Relaxed structures from a DFT study of these cases:
- a 2-atom Al cluster on bare α-Al2O3(0001)
- a single Al adatom on bare α-Al2O3(0001)
- a 3-atom Al cluster on bare α-Al2O3(0001)
- a 4-atom Al cluster on bare α-Al2O3(0001)
- a 5-atom Al cluster on bare α-Al2O3(0001)
- a 6-atom Al cluster on bare α-Al2O3(0001)

They can include metastable forms and reference structures, such as a clean host or a free molecule. Learned potentials proposed many of the starting structures, and made any amorphous part.

A slab (Al60O84), relaxed in r2SCAN+rVV10 with the first 35 atoms held:
144
Lattice="12.5758 0 0 -6.2879 10.891 0 0 0 25.3" pbc="T T F"
Al 0.001 0 2
Al 8.085 1.556 2
Al 3.594 3.112 2
Al -0.897 4.668 2
Al 7.187 6.224 2
Al 2.696 7.78 2
Al -1.796 9.336 2
O 11.002 0.59 2.137
O 1.299 1.069 2.137
O 3.871 1.453 2.137
O 6.511 2.146 2.137
O 9.383 2.625 2.137
O -0.621 3.009 2.137
O 2.019 3.702 2.137
O 4.892 4.181 2.137
O 7.464 4.565 2.137
O -2.472 5.258 2.137
O 0.401 5.737 2.137
O 2.972 6.121 2.137
O 5.612 6.814 2.137
O -4.091 7.293 2.137
O -1.519 7.677 2.137
O 1.121 8.369 2.137
O 3.994 8.848 2.137
O 6.565 9.233 2.137
O -3.37 9.925 2.137
O -0.498 10.404 2.137
O 2.074 10.789 2.137
Al 5.39 1.038 3.002
Al 0.899 2.593 3.002
Al 8.984 4.149 3.002
Al 4.492 5.705 3.002
Al 0.001 7.261 3.002
Al -4.49 8.817 3.002
Al 3.594 10.373 3.002
Al 2.694 0.524 3.281
Al 10.78 2.067 3.284
Al 6.285 3.624 3.286
Al 1.804 5.18 3.286
Al -2.698 6.748 3.271
Al 5.388 8.303 3.281
Al 0.904 9.858 3.285
O 4.272 0.065 4.264
O 6.79 0.554 4.277
O 9.581 0.938 4.29
O -0.222 1.634 4.275
O 2.293 2.131 4.274
O 5.108 2.493 4.273
O 7.874 3.175 4.289
O 10.376 3.675 4.27
O 0.615 4.075 4.299
O 3.394 4.731 4.282
O 5.92 5.214 4.304
O 8.685 5.594 4.282
O -1.108 6.27 4.291
O 1.407 6.783 4.296
O 4.223 7.147 4.281
O 6.967 7.854 4.27
O -3.08 8.333 4.277
O -0.285 8.703 4.269
O 2.47 9.376 4.303
O 4.983 9.897 4.276
O -4.783 10.268 4.273
Al 12.557 0.013 5.17
Al 8.067 1.543 5.206
Al 3.6 3.114 5.18
Al -0.912 4.641 5.184
Al 7.179 6.26 5.163
Al 2.738 7.752 5.201
Al -1.79 9.36 5.158
Al 8.977 4.125 5.518
Al 0.014 7.265 5.498
Al 5.408 1.043 5.62
Al 0.907 2.615 5.627
Al 4.511 5.677 5.618
Al -4.52 8.836 5.596
Al 3.583 10.372 5.61
O 1.117 0.951 6.424
O 3.862 1.668 6.42
O -0.614 3.271 6.447
O 8.286 7.176 6.405
O -3.187 9.796 6.441
O 8.356 0.105 6.484
O 11.175 0.49 6.465
O 6.704 2.037 6.457
O 9.207 2.583 6.525
O 2.221 3.594 6.491
O 4.735 4.062 6.503
O -2.331 5.142 6.468
O 3.003 6.317 6.483
O 5.827 6.675 6.473
O -1.48 7.855 6.451
O 3.803 8.735 6.487
O 6.566 9.466 6.472
O -0.714 10.292 6.451
O 7.612 4.723 6.649
O 0.188 5.75 6.613
O 1.213 8.207 6.566
Al -2.73 6.775 7.24
Al 2.7 0.523 7.265
Al 10.803 2.07 7.515
Al 5.431 8.315 7.5
Al 0.857 9.888 7.539
Al 6.252 3.549 7.578
Al 1.848 5.132 7.576
Al 0.018 0.025 7.763
Al 8.037 1.519 7.817
Al 3.607 3.053 7.785
Al -0.86 4.617 7.823
Al 7.183 6.262 7.799
Al 2.742 7.761 7.811
Al -1.828 9.386 7.771
Al 8.918 4.131 8.233
Al 0.081 7.256 8.152
O -2.982 8.181 8.541
O 4.036 0.042 8.583
O 6.888 0.442 8.618
O 9.602 1.123 8.618
O -0.357 1.566 8.565
O 2.407 1.932 8.587
O 5.095 2.588 8.643
O -2.066 3.587 8.584
O 0.644 4.186 8.643
O -1.317 6.26 8.626
O 1.611 6.644 8.626
O 4.267 7.34 8.639
O 6.839 7.8 8.574
O -0.325 8.88 8.575
O 2.308 9.306 8.623
O 5.181 9.801 8.629
O 7.668 3.05 8.651
O 3.243 4.584 8.67
O 6.089 5.116 8.654
O 8.8 5.847 8.662
O -4.718 10.471 8.661
Al 4.513 5.681 8.881
Al 3.602 10.371 8.855
Al 0.852 2.584 9.321
Al 5.414 1.009 9.371
Al -4.562 8.803 9.376
Al -2.578 6.865 9.896
Al 2.577 0.578 9.96
Al -1.782 10.619 11.478
Al -3.44 8.665 11.666

A slab (Al60O84), relaxed in r2SCAN+rVV10 with the first 35 atoms held:
144
Lattice="12.5758 0 0 -6.2879 10.891 0 0 0 25.3" pbc="T T F"
Al 0.001 0 2
Al 8.085 1.556 2
Al 3.594 3.112 2
Al -0.897 4.668 2
Al 7.187 6.224 2
Al 2.696 7.78 2
Al -1.796 9.336 2
O 11.002 0.59 2.137
O 1.299 1.069 2.137
O 3.871 1.453 2.137
O 6.511 2.146 2.137
O 9.383 2.625 2.137
O -0.621 3.009 2.137
O 2.019 3.702 2.137
O 4.892 4.181 2.137
O 7.464 4.565 2.137
O -2.472 5.258 2.137
O 0.401 5.737 2.137
O 2.972 6.121 2.137
O 5.612 6.814 2.137
O -4.091 7.293 2.137
O -1.519 7.677 2.137
O 1.121 8.369 2.137
O 3.994 8.848 2.137
O 6.565 9.233 2.137
O -3.37 9.925 2.137
O -0.498 10.404 2.137
O 2.074 10.789 2.137
Al 5.39 1.038 3.002
Al 0.899 2.593 3.002
Al 8.984 4.149 3.002
Al 4.492 5.705 3.002
Al 0.001 7.261 3.002
Al -4.49 8.817 3.002
Al 3.594 10.373 3.002
Al 2.693 0.519 3.291
Al 10.784 2.064 3.282
Al 6.281 3.631 3.288
Al 1.805 5.188 3.282
Al -2.69 6.754 3.275
Al 5.389 8.302 3.291
Al 0.897 9.85 3.286
O 4.274 0.06 4.284
O 6.782 0.549 4.278
O 9.581 0.964 4.311
O -0.222 1.621 4.285
O 2.301 2.109 4.273
O 5.111 2.485 4.279
O 7.881 3.168 4.305
O 10.383 3.678 4.268
O 0.615 4.041 4.265
O 3.398 4.729 4.274
O 5.926 5.216 4.31
O 8.682 5.601 4.286
O -1.127 6.279 4.271
O 1.403 6.792 4.274
O 4.222 7.157 4.282
O 6.975 7.852 4.279
O -3.096 8.337 4.279
O -0.288 8.713 4.28
O 2.481 9.412 4.284
O 4.991 9.909 4.283
O -4.781 10.265 4.279
Al -0.875 4.663 5.127
Al 8.033 1.522 5.193
Al 3.605 3.103 5.171
Al 7.182 6.273 5.192
Al 2.711 7.792 5.176
Al -1.805 9.338 5.18
Al -6.286 10.887 5.191
Al 8.997 4.16 5.463
Al 5.372 1.025 5.614
Al 0.901 2.561 5.613
Al 4.52 5.694 5.63
Al 0.011 7.296 5.601
Al -4.495 8.838 5.602
Al 3.598 10.38 5.61
O 2.215 3.594 6.404
O 0.21 5.633 6.41
O 2.967 6.34 6.428
O -1.526 7.886 6.433
O 8.376 0.139 6.501
O 11.174 0.498 6.491
O 1.109 0.944 6.456
O 3.869 1.656 6.482
O 6.685 2.02 6.481
O -0.625 3.24 6.464
O 4.703 4.064 6.494
O -2.341 5.133 6.483
O 5.842 6.681 6.472
O 8.303 7.184 6.487
O 1.32 8.249 6.483
O 3.816 8.754 6.475
O 6.57 9.431 6.492
O -3.199 9.809 6.492
O -0.681 10.291 6.483
O 9.244 2.681 6.614
O 7.593 4.72 6.613
Al 1.815 5.176 7.238
Al -2.675 6.79 7.384
Al 2.674 0.544 7.504
Al 10.844 2.065 7.536
Al 5.383 8.281 7.5
Al 0.879 9.8 7.517
Al 6.211 3.612 7.583
Al -0.799 4.666 7.679
Al 0.01 0.035 7.785
Al 8.039 1.514 7.829
Al 3.537 3.114 7.772
Al 7.165 6.215 7.846
Al 2.693 7.748 7.781
Al -1.778 9.322 7.772
Al 8.904 4.062 7.969
O 0.727 4.234 8.534
O 9.615 1.147 8.635
O -0.359 1.59 8.615
O 2.4 2.029 8.591
O 7.653 3.063 8.616
O 3.15 4.718 8.586
O 6.001 5.131 8.638
O -1.265 6.204 8.558
O 4.225 7.306 8.57
O -2.92 8.193 8.613
O -0.275 8.841 8.597
O 2.308 9.292 8.636
O 5.174 9.791 8.632
O -4.771 10.482 8.647
O -2.211 10.839 8.641
O 6.92 0.411 8.662
O 5.044 2.676 8.67
O -2.052 3.758 8.685
O 8.817 5.715 8.664
O 1.516 6.63 8.669
O 6.813 7.747 8.666
Al -4.477 8.833 8.818
Al 3.601 10.371 8.83
Al 5.353 1.024 8.877
Al 4.495 5.736 9.3
Al 0.908 2.56 9.353
Al -0.043 7.319 9.406
Al 1.789 5.201 9.904
Al -2.243 5.329 9.915
Al 0.532 3.762 11.677
Al -0.415 6.093 11.657

A slab (Al60O84), relaxed in r2SCAN+rVV10 with the first 35 atoms held:
144
Lattice="12.5758 0 0 -6.2879 10.891 0 0 0 25.3" pbc="T T F"
Al 0.001 0 2
Al 8.085 1.556 2
Al 3.594 3.112 2
Al -0.897 4.668 2
Al 7.187 6.224 2
Al 2.696 7.78 2
Al -1.796 9.336 2
O 11.002 0.59 2.137
O 1.299 1.069 2.137
O 3.871 1.453 2.137
O 6.511 2.146 2.137
O 9.383 2.625 2.137
O -0.621 3.009 2.137
O 2.019 3.702 2.137
O 4.892 4.181 2.137
O 7.464 4.565 2.137
O -2.472 5.258 2.137
O 0.401 5.737 2.137
O 2.972 6.121 2.137
O 5.612 6.814 2.137
O -4.091 7.293 2.137
O -1.519 7.677 2.137
O 1.121 8.369 2.137
O 3.994 8.848 2.137
O 6.565 9.233 2.137
O -3.37 9.925 2.137
O -0.498 10.404 2.137
O 2.074 10.789 2.137
Al 5.39 1.038 3.002
Al 0.899 2.593 3.002
Al 8.984 4.149 3.002
Al 4.492 5.705 3.002
Al 0.001 7.261 3.002
Al -4.49 8.817 3.002
Al 3.594 10.373 3.002
Al 2.703 0.518 3.288
Al 10.777 2.069 3.272
Al 6.283 3.633 3.286
Al 1.804 5.19 3.286
Al -2.692 6.752 3.287
Al 5.388 8.293 3.283
Al 0.895 9.85 3.282
O 4.272 0.065 4.275
O 6.792 0.555 4.265
O 9.596 0.946 4.276
O -0.203 1.612 4.282
O 2.298 2.12 4.289
O 5.11 2.492 4.277
O 7.878 3.181 4.27
O 10.397 3.685 4.292
O 0.612 4.037 4.271
O 3.38 4.715 4.291
O 5.916 5.23 4.303
O 8.695 5.606 4.297
O -1.14 6.275 4.3
O 1.392 6.77 4.276
O 4.209 7.146 4.277
O 6.971 7.862 4.281
O -3.098 8.352 4.283
O -0.295 8.701 4.276
O 2.484 9.394 4.274
O 4.987 9.885 4.27
O -4.779 10.299 4.305
Al 8.062 1.549 5.158
Al 3.616 3.102 5.206
Al -0.868 4.671 5.185
Al 7.189 6.273 5.201
Al 2.695 7.756 5.171
Al -1.801 9.34 5.182
Al 6.262 10.866 5.165
Al 0.923 2.599 5.514
Al 8.973 4.16 5.502
Al 5.378 1.049 5.621
Al 4.497 5.697 5.612
Al -0.021 7.258 5.628
Al -4.475 8.847 5.621
Al 3.592 10.336 5.597
O 8.383 0.122 6.442
O 11.202 0.475 6.404
O 0.17 5.613 6.448
O 1.315 8.271 6.426
O -0.678 10.29 6.423
O 3.869 1.675 6.458
O 6.716 2.015 6.453
O 9.21 2.57 6.451
O -0.589 3.188 6.471
O 2.137 3.567 6.531
O 4.713 4.072 6.484
O 2.972 6.32 6.467
O 5.805 6.706 6.487
O 8.3 7.222 6.485
O -1.527 7.906 6.492
O 3.791 8.733 6.472
O 6.578 9.488 6.474
O -3.188 9.85 6.505
O 1.087 1.118 6.647
O 7.554 4.73 6.563
O -2.376 5.067 6.613
Al 10.768 2.025 7.236
Al 0.898 9.856 7.269
Al 6.28 3.579 7.537
Al 1.789 5.212 7.518
Al 5.355 8.326 7.501
Al 2.787 0.528 7.581
Al -2.672 6.815 7.575
Al 8.06 1.504 7.771
Al 3.651 3.089 7.82
Al -0.872 4.728 7.825
Al 7.178 6.274 7.809
Al 2.665 7.785 7.767
Al -1.749 9.378 7.789
Al 6.259 10.868 7.801
Al 0.951 2.553 8.209
Al 8.95 4.222 8.168
O 9.682 1.11 8.539
O 4.199 0.009 8.647
O 6.932 0.363 8.587
O 2.506 2.004 8.649
O 5.159 2.633 8.617
O 7.745 3.059 8.575
O 10.513 3.511 8.63
O 0.623 4.2 8.586
O 3.211 4.643 8.619
O 6.059 5.126 8.623
O 8.711 5.855 8.627
O -1.252 6.246 8.643
O 1.518 6.689 8.567
O 4.193 7.367 8.631
O 6.782 7.804 8.64
O -0.181 8.896 8.59
O 5.097 9.804 8.574
O -0.475 1.589 8.659
O -2.895 8.296 8.672
O 2.276 9.351 8.663
O -4.777 10.494 8.655
Al 4.49 5.713 8.857
Al -4.481 8.846 8.883
Al 0.031 7.22 9.328
Al 5.407 1.077 9.377
Al 3.642 10.322 9.382
Al 10.638 2.109 9.888
Al 0.896 9.718 9.962
Al 6.996 0.934 11.466
Al 9.527 0.5 11.67

A slab (Al60O84), relaxed in r2SCAN+rVV10 with the first 35 atoms held:
144
Lattice="12.5758 0 0 -6.2879 10.891 0 0 0 25.3" pbc="T T F"
Al 0.001 0 2
Al 8.085 1.556 2
Al 3.594 3.112 2
Al -0.897 4.668 2
Al 7.187 6.224 2
Al 2.696 7.78 2
Al -1.796 9.336 2
O 11.002 0.59 2.137
O 1.299 1.069 2.137
O 3.871 1.453 2.137
O 6.511 2.146 2.137
O 9.383 2.625 2.137
O -0.621 3.009 2.137
O 2.019 3.702 2.137
O 4.892 4.181 2.137
O 7.464 4.565 2.137
O -2.472 5.258 2.137
O 0.401 5.737 2.137
O 2.972 6.121 2.137
O 5.612 6.814 2.137
O -4.091 7.293 2.137
O -1.519 7.677 2.137
O 1.121 8.369 2.137
O 3.994 8.848 2.137
O 6.565 9.233 2.137
O -3.37 9.925 2.137
O -0.498 10.404 2.137
O 2.074 10.789 2.137
Al 5.39 1.038 3.002
Al 0.899 2.593 3.002
Al 8.984 4.149 3.002
Al 4.492 5.705 3.002
Al 0.001 7.261 3.002
Al -4.49 8.817 3.002
Al 3.594 10.373 3.002
Al 2.694 0.525 3.288
Al 10.777 2.068 3.281
Al 6.287 3.628 3.285
Al 1.807 5.182 3.285
Al -2.7 6.745 3.269
Al 5.391 8.3 3.282
Al 0.903 9.859 3.281
O 4.271 0.076 4.276
O 6.788 0.558 4.279
O 9.589 0.92 4.275
O -0.212 1.629 4.289
O 2.3 2.129 4.293
O 5.103 2.489 4.284
O 7.87 3.169 4.281
O 10.379 3.656 4.266
O 0.613 4.068 4.304
O 3.381 4.729 4.282
O 5.891 5.225 4.268
O 8.703 5.603 4.267
O -1.1 6.276 4.283
O 1.398 6.789 4.284
O 4.215 7.156 4.274
O 6.978 7.852 4.261
O -3.074 8.344 4.288
O -0.295 8.712 4.279
O 2.465 9.38 4.29
O 4.991 9.899 4.279
O -4.779 10.274 4.293
Al 7.176 6.224 5.119
Al 12.561 0.009 5.189
Al 8.083 1.542 5.186
Al 3.607 3.123 5.2
Al -0.922 4.629 5.157
Al 2.727 7.76 5.183
Al -1.797 9.379 5.174
Al 0.013 7.265 5.489
Al 5.394 1.059 5.602
Al 0.922 2.598 5.608
Al 8.961 4.105 5.601
Al 4.5 5.704 5.634
Al -4.504 8.853 5.603
Al 3.583 10.374 5.593
O 7.475 4.794 6.446
O -2.265 5.129 6.401
O 2.966 6.337 6.44
O 5.835 6.728 6.444
O 8.293 7.203 6.418
O 8.359 0.096 6.48
O 11.176 0.474 6.488
O 1.122 0.966 6.488
O 3.886 1.664 6.502
O 6.693 2.045 6.485
O 9.21 2.497 6.452
O -0.597 3.249 6.48
O 2.204 3.611 6.507
O 4.732 4.082 6.485
O -1.484 7.849 6.479
O 1.207 8.217 6.548
O 3.788 8.752 6.46
O 6.559 9.427 6.48
O -3.17 9.793 6.489
O -0.695 10.314 6.47
O 0.19 5.777 6.63
Al -2.725 6.7 7.16
Al 2.692 0.512 7.511
Al 10.766 2.079 7.498
Al 6.319 3.662 7.513
Al 5.387 8.276 7.46
Al 0.888 9.879 7.517
Al 1.879 5.191 7.568
Al 7.215 6.223 7.662
Al 8.094 1.587 7.768
Al 3.629 3.144 7.795
Al -0.919 4.634 7.793
Al 2.743 7.757 7.788
Al -1.822 9.352 7.782
Al -6.265 10.863 7.774
Al 0.075 7.251 8.124
O 8.826 5.771 8.501
O 4.266 7.31 8.527
O 6.964 0.465 8.635
O 9.608 1.131 8.635
O -0.387 1.521 8.621
O 2.486 2.013 8.64
O 7.728 3.123 8.6
O 10.507 3.574 8.607
O 0.617 4.25 8.644
O -1.33 6.263 8.64
O 1.605 6.672 8.632
O -2.979 8.189 8.646
O -0.302 8.876 8.571
O 2.311 9.304 8.608
O 5.183 9.751 8.634
O -4.751 10.418 8.619
O 5.146 2.716 8.654
O 3.273 4.666 8.66
O 6.121 5.2 8.65
O -2.191 10.861 8.659
Al 5.392 1.053 8.815
Al 0.908 2.591 8.819
O 6.86 7.68 8.753
Al 3.609 10.363 8.796
Al 8.982 4.084 9.298
Al 4.486 5.748 9.291
Al -4.514 8.886 9.38
Al -2.717 6.744 9.75
Al 6.523 6.561 10.396
Al 8.75 5.384 11.647
Al -4.04 7.807 11.814

A slab (Al60O84), relaxed in r2SCAN+rVV10 with the first 35 atoms held:
144
Lattice="12.5758 0 0 -6.2879 10.891 0 0 0 25.3" pbc="T T F"
Al 0.001 0 2
Al 8.085 1.556 2
Al 3.594 3.112 2
Al -0.897 4.668 2
Al 7.187 6.224 2
Al 2.696 7.78 2
Al -1.796 9.336 2
O 11.002 0.59 2.137
O 1.299 1.069 2.137
O 3.871 1.453 2.137
O 6.511 2.146 2.137
O 9.383 2.625 2.137
O -0.621 3.009 2.137
O 2.019 3.702 2.137
O 4.892 4.181 2.137
O 7.464 4.565 2.137
O -2.472 5.258 2.137
O 0.401 5.737 2.137
O 2.972 6.121 2.137
O 5.612 6.814 2.137
O -4.091 7.293 2.137
O -1.519 7.677 2.137
O 1.121 8.369 2.137
O 3.994 8.848 2.137
O 6.565 9.233 2.137
O -3.37 9.925 2.137
O -0.498 10.404 2.137
O 2.074 10.789 2.137
Al 5.39 1.038 3.002
Al 0.899 2.593 3.002
Al 8.984 4.149 3.002
Al 4.492 5.705 3.002
Al 0.001 7.261 3.002
Al -4.49 8.817 3.002
Al 3.594 10.373 3.002
Al 2.695 0.521 3.285
Al 10.785 2.079 3.284
Al 6.287 3.636 3.288
Al 1.794 5.179 3.282
Al -2.696 6.741 3.285
Al 5.4 8.294 3.286
Al 0.892 9.857 3.271
O 4.279 0.072 4.262
O 6.809 0.567 4.286
O 9.586 0.933 4.282
O -0.23 1.6 4.295
O 2.294 2.121 4.277
O 5.106 2.498 4.289
O 7.864 3.188 4.28
O 10.381 3.668 4.281
O 0.605 4.033 4.274
O 3.382 4.742 4.287
O 5.895 5.242 4.291
O 8.697 5.601 4.285
O -1.116 6.28 4.283
O 1.395 6.766 4.264
O 4.207 7.182 4.303
O 6.975 7.842 4.286
O -3.091 8.335 4.268
O -0.282 8.709 4.269
O 2.493 9.388 4.285
O 4.992 9.901 4.288
O -4.768 10.268 4.276
Al -1.81 9.336 5.125
Al 8.081 1.599 5.179
Al 3.58 3.121 5.187
Al -0.897 4.651 5.183
Al 7.2 6.234 5.197
Al 2.668 7.738 5.15
Al -6.253 10.874 5.191
Al 3.608 10.38 5.491
Al 5.371 1.076 5.605
Al 0.894 2.591 5.599
Al 8.986 4.166 5.601
Al 4.517 5.712 5.608
Al -0.027 7.219 5.601
Al -4.483 8.818 5.633
O 1.33 8.237 6.396
O 6.565 9.454 6.45
O -0.679 10.306 6.392
O 8.395 0.072 6.484
O 1.1 0.97 6.476
O 3.858 1.674 6.459
O 6.708 2.011 6.498
O 9.185 2.536 6.475
O -0.622 3.208 6.483
O 2.19 3.597 6.485
O 4.719 4.089 6.489
O 7.483 4.779 6.505
O -2.29 5.153 6.483
O 0.224 5.612 6.452
O 2.998 6.365 6.476
O 5.801 6.727 6.501
O 8.334 7.198 6.492
O -1.513 7.907 6.462
O -3.16 9.821 6.453
O 11.089 0.441 6.551
O 3.786 8.894 6.635
Al 0.868 9.806 7.143
Al 2.723 0.5 7.497
Al 10.767 2.097 7.518
Al 6.282 3.627 7.517
Al 1.786 5.193 7.492
Al -2.657 6.763 7.49
Al 5.469 8.308 7.559
Al -1.773 9.37 7.678
Al 8.051 1.57 7.797
Al 3.615 3.095 7.77
Al -0.887 4.694 7.765
Al 7.224 6.259 7.79
Al 2.679 7.749 7.788
Al -6.228 10.874 7.8
Al 3.669 10.364 8.132
O -0.157 8.881 8.489
O 9.577 1.097 8.577
O -0.386 1.53 8.616
O 2.485 1.996 8.638
O 5.127 2.662 8.625
O -2.019 3.579 8.635
O 0.624 4.252 8.637
O 3.206 4.645 8.616
O 6.085 5.135 8.642
O -1.259 6.233 8.597
O 1.528 6.689 8.6
O 4.213 7.365 8.641
O 6.86 7.781 8.643
O 2.261 9.375 8.64
O 5.202 9.787 8.636
O -4.716 10.433 8.582
O -2.115 10.871 8.59
O 6.898 0.416 8.685
O 7.691 3.088 8.662
O 8.746 5.838 8.651
O -2.828 8.311 8.725
Al 0.91 2.593 8.8
Al 8.985 4.171 8.802
Al 4.505 5.707 8.819
Al 5.303 1.093 9.337
Al 0.005 7.189 9.279
Al -4.544 8.867 9.316
Al 0.851 9.831 9.735
Al -2.456 8.854 10.565
Al -0.052 8.391 11.706
Al -0.698 10.758 11.723

A slab (Al60O84), relaxed in PBEsol with the first 35 atoms held:
144
Lattice="12.5758 0 0 -6.2879 10.891 0 0 0 25.3" pbc="T T F"
Al 0.001 0 2
Al 8.085 1.556 2
Al 3.594 3.112 2
Al -0.897 4.668 2
Al 7.187 6.224 2
Al 2.696 7.78 2
Al -1.796 9.336 2
O 11.002 0.59 2.137
O 1.299 1.069 2.137
O 3.871 1.453 2.137
O 6.511 2.146 2.137
O 9.383 2.625 2.137
O -0.621 3.009 2.137
O 2.019 3.702 2.137
O 4.892 4.181 2.137
O 7.464 4.565 2.137
O -2.472 5.258 2.137
O 0.401 5.737 2.137
O 2.972 6.121 2.137
O 5.612 6.814 2.137
O -4.091 7.293 2.137
O -1.519 7.677 2.137
O 1.121 8.369 2.137
O 3.994 8.848 2.137
O 6.565 9.233 2.137
O -3.37 9.925 2.137
O -0.498 10.404 2.137
O 2.074 10.789 2.137
Al 5.39 1.038 3.002
Al 0.899 2.593 3.002
Al 8.984 4.149 3.002
Al 4.492 5.705 3.002
Al 0.001 7.261 3.002
Al -4.49 8.817 3.002
Al 3.594 10.373 3.002
Al 2.694 0.519 3.3
Al 10.783 2.065 3.292
Al 6.281 3.632 3.3
Al 1.805 5.188 3.291
Al -2.691 6.754 3.287
Al 5.39 8.301 3.301
Al 0.897 9.85 3.296
O 4.272 0.062 4.297
O 6.781 0.548 4.289
O 9.583 0.964 4.32
O -0.223 1.621 4.293
O 2.302 2.106 4.281
O 5.113 2.482 4.288
O 7.877 3.17 4.315
O 10.382 3.676 4.276
O 0.617 4.039 4.27
O 3.396 4.733 4.281
O 5.925 5.217 4.318
O 8.684 5.603 4.298
O -1.129 6.282 4.281
O 1.4 6.791 4.28
O 4.224 7.158 4.291
O 6.974 7.854 4.291
O -3.097 8.336 4.289
O -0.288 8.714 4.288
O 2.482 9.415 4.291
O 4.991 9.907 4.293
O -4.779 10.264 4.288
Al -0.875 4.663 5.133
Al 8.035 1.525 5.206
Al 3.606 3.106 5.179
Al 7.181 6.271 5.214
Al 2.709 7.791 5.183
Al -1.805 9.336 5.196
Al -6.284 10.886 5.203
Al 8.994 4.161 5.483
Al 5.373 1.026 5.627
Al 0.903 2.559 5.622
Al 4.519 5.695 5.645
Al 0.011 7.296 5.615
Al -4.493 8.836 5.612
Al 3.597 10.38 5.619
O 2.214 3.59 6.411
O 0.215 5.631 6.42
O 2.965 6.348 6.439
O 8.378 0.138 6.521
O 11.171 0.497 6.509
O 1.111 0.941 6.471
O 3.868 1.652 6.507
O 6.684 2.023 6.504
O -0.625 3.236 6.475
O 4.71 4.059 6.503
O -2.34 5.129 6.505
O 5.841 6.679 6.497
O 8.302 7.189 6.514
O -1.528 7.886 6.451
O 1.321 8.256 6.494
O 3.82 8.757 6.495
O 6.575 9.429 6.516
O -3.204 9.806 6.521
O -0.681 10.294 6.507
O 9.243 2.68 6.632
O 7.586 4.726 6.638
Al 1.82 5.174 7.268
Al -2.679 6.784 7.419
Al 2.672 0.547 7.537
Al 5.388 8.277 7.527
Al 0.88 9.801 7.543
Al 10.843 2.067 7.553
Al 6.208 3.621 7.614
Al -0.786 4.661 7.69
Al 0.012 0.036 7.807
Al 3.534 3.113 7.786
Al 2.698 7.76 7.792
Al -1.775 9.317 7.8
Al 8.038 1.524 7.852
Al 7.165 6.212 7.891
Al 8.914 4.073 8.008
O -0.368 1.586 8.643
O 2.401 2.034 8.638
O 0.736 4.248 8.575
O 3.153 4.721 8.558
O -1.254 6.203 8.571
O 4.226 7.316 8.603
O -0.271 8.845 8.638
O 6.929 0.409 8.696
O 9.616 1.165 8.668
O 5.04 2.689 8.706
O 7.651 3.072 8.654
O -2.033 3.748 8.716
O 5.993 5.134 8.697
O 8.826 5.722 8.708
O 1.518 6.659 8.691
O 6.804 7.748 8.706
O -2.906 8.185 8.652
O 2.301 9.296 8.666
O 5.185 9.788 8.663
O -4.771 10.497 8.686
O -2.221 10.834 8.676
Al -4.473 8.836 8.777
Al 3.604 10.378 8.8
Al 5.353 1.026 8.86
Al 4.463 5.735 9.34
Al 0.891 2.577 9.376
Al -0.053 7.304 9.434
Al -2.126 5.304 9.972
Al 1.909 5.332 9.985
Al 0.183 4.049 11.498
Al -0.499 6.398 11.869
